Relaxed structures: Fd-3m TiW(110) [bcc (110)] on Fm-3m TaN(100)

2 cells of TiW(110) on 6 of TaN(100), with [001] along [011]; the film is strained by +3.8% and −2.1% in the plane and −0.5% along its normal. The learned potential PET-MAD placed the film on the substrate, for up to three pairs of terminations. DFT then relaxed up to 6 Å on each side of the interface, with the rest of the substrate held and the rest of the film rigid, and the same atoms of each slab alone.

The interface (36 N, 36 Ta, 24 Ti and 24 W atoms), relaxed in r2SCAN+rVV10:
120
Lattice="6.2063 0 0 0 9.3095 0 0 0 38.4" pbc="T T F"
N 2.826 3.003 6.764
N 5.929 3.003 6.764
N 2.826 6.106 6.764
N 5.929 6.106 6.764
N 2.826 9.209 6.764
N 5.929 9.209 6.764
Ta 1.272 1.448 7.125
Ta 4.376 1.448 7.125
Ta 1.272 4.551 7.125
Ta 4.376 4.551 7.125
Ta 1.272 7.654 7.125
Ta 4.376 7.654 7.125
Ta 2.865 3.025 9.05
Ta 5.969 3.025 9.05
Ta 2.865 6.128 9.05
Ta 5.969 6.128 9.05
Ta 2.865 9.231 9.05
Ta 5.969 9.231 9.05
N 1.314 1.476 9.301
N 4.418 1.476 9.301
N 1.314 4.58 9.301
N 4.418 4.58 9.301
N 1.314 7.683 9.301
N 4.418 7.683 9.301
N 2.802 3.011 11.305
N 5.905 3.011 11.305
N 2.802 6.114 11.305
N 5.905 6.114 11.305
N 2.802 9.217 11.305
N 5.905 9.217 11.305
Ta 1.259 1.462 11.516
Ta 4.362 1.462 11.516
Ta 1.259 4.565 11.516
Ta 4.362 4.565 11.516
Ta 1.259 7.668 11.516
Ta 4.362 7.668 11.516
Ta 3.04 3.007 13.527
Ta 2.85 6.136 13.527
Ta 6.124 6.194 13.526
Ta 6.094 9.193 13.488
Ta 2.907 9.251 13.522
Ta 5.829 3.024 13.553
N 1.346 1.567 13.65
N 1.339 4.457 13.669
N 4.491 4.725 13.739
N 4.495 1.348 13.787
N 1.424 7.725 13.845
N 4.473 7.676 13.761
N 2.846 2.888 15.724
N 6.021 9.192 15.741
Ta 1.215 1.448 15.835
N 6.054 3.115 15.767
Ta 1.499 4.655 15.805
N 6.011 6.102 15.777
N 2.999 6.227 15.775
N 2.893 9.277 15.778
Ta 4.35 4.493 15.932
Ta 1.385 7.724 16.041
Ta 4.501 7.757 16.016
Ta 4.502 1.428 16.053
N 1.402 1.525 17.873
Ta 5.962 3.019 18
Ta 3.026 3.07 17.977
N 1.382 4.59 17.977
Ta 6.113 6.243 18
Ta 2.922 6.287 18.007
N 4.513 4.772 18.057
Ta 2.874 9.214 18.081
Ta 6.101 9.184 18.104
N 1.42 7.61 19.09
N 4.409 7.773 19.091
N 4.464 2.557 19.439
Ti 4.484 4.684 20.119
W 1.385 4.564 20.252
Ti 4.494 0.155 20.434
Ti 2.926 7.161 20.539
W 1.37 0.089 20.611
W 6.035 7.149 20.565
Ti 2.92 2.346 20.659
W 6.084 2.334 20.677
Ti 6.052 4.725 22.603
W 2.935 4.709 22.657
W 4.483 7.03 22.739
W 2.943 0.045 22.759
Ti 6.055 0.049 22.764
Ti 1.415 2.406 22.837
W 4.5 2.39 22.816
Ti 1.394 6.994 22.759
W 1.398 4.714 24.928
Ti 4.491 4.713 24.908
Ti 2.945 7.018 24.922
W 6.032 7.021 24.948
W 1.398 0.043 24.978
Ti 4.494 0.042 24.956
Ti 2.939 2.388 24.966
W 6.037 2.391 24.974
W 2.938 0.051 27.158
Ti 6.036 0.051 27.159
Ti 1.389 2.377 27.158
W 4.484 2.377 27.159
W 2.938 4.705 27.158
Ti 6.036 4.706 27.159
Ti 1.389 7.032 27.158
W 4.484 7.032 27.159
W 1.376 0.049 29.411
Ti 4.489 0.05 29.372
Ti 2.933 2.377 29.372
W 6.047 2.377 29.411
W 1.376 4.704 29.411
Ti 4.489 4.705 29.372
Ti 2.933 7.031 29.372
W 6.047 7.032 29.411
W 2.944 0.048 31.465
W 4.475 2.37 31.462
W 2.944 4.702 31.465
W 4.475 7.025 31.462
Ti 6.024 0.047 31.637
Ti 1.4 2.375 31.64
Ti 6.024 4.702 31.637
Ti 1.4 7.029 31.64

The strained slab of Fd-3m TiW(110) [bcc (110)] alone (24 Ti and 24 W atoms), relaxed in r2SCAN+rVV10:
48
Lattice="6.2063 0 0 0 9.3095 0 0 0 25.6" pbc="T T F"
Ti 3.006 2.272 7.226
Ti 4.643 4.599 7.226
Ti 3.006 6.927 7.226
Ti 4.643 9.254 7.226
W 6.189 2.271 7.445
W 1.46 4.599 7.445
W 6.189 6.926 7.445
W 1.46 9.253 7.444
Ti 1.497 2.272 9.505
W 4.596 2.272 9.468
W 3.054 4.599 9.468
Ti 6.153 4.599 9.504
Ti 1.496 6.926 9.505
W 4.596 6.926 9.468
W 3.054 9.254 9.468
Ti 6.153 9.254 9.504
Ti 3.059 2.272 11.694
W 6.135 2.272 11.729
W 1.515 4.599 11.728
Ti 4.591 4.599 11.694
Ti 3.059 6.927 11.694
W 6.135 6.927 11.729
W 1.515 9.254 11.728
Ti 4.591 9.254 11.694
Ti 1.502 2.272 13.914
W 4.597 2.272 13.915
W 3.051 4.6 13.914
Ti 6.149 4.6 13.915
Ti 1.502 6.926 13.914
W 4.597 6.926 13.915
W 3.051 9.255 13.914
Ti 6.149 9.255 13.915
Ti 3.046 2.271 16.128
Ti 4.602 4.599 16.128
Ti 3.046 6.926 16.128
Ti 4.602 9.254 16.128
W 6.16 2.272 16.167
W 1.489 4.598 16.167
W 6.16 6.926 16.167
W 1.489 9.253 16.167
W 4.588 2.265 18.218
W 3.057 4.597 18.221
W 4.588 6.919 18.218
W 3.057 9.251 18.221
Ti 1.513 2.269 18.396
Ti 6.137 4.596 18.393
Ti 1.513 6.924 18.396
Ti 6.137 9.251 18.393
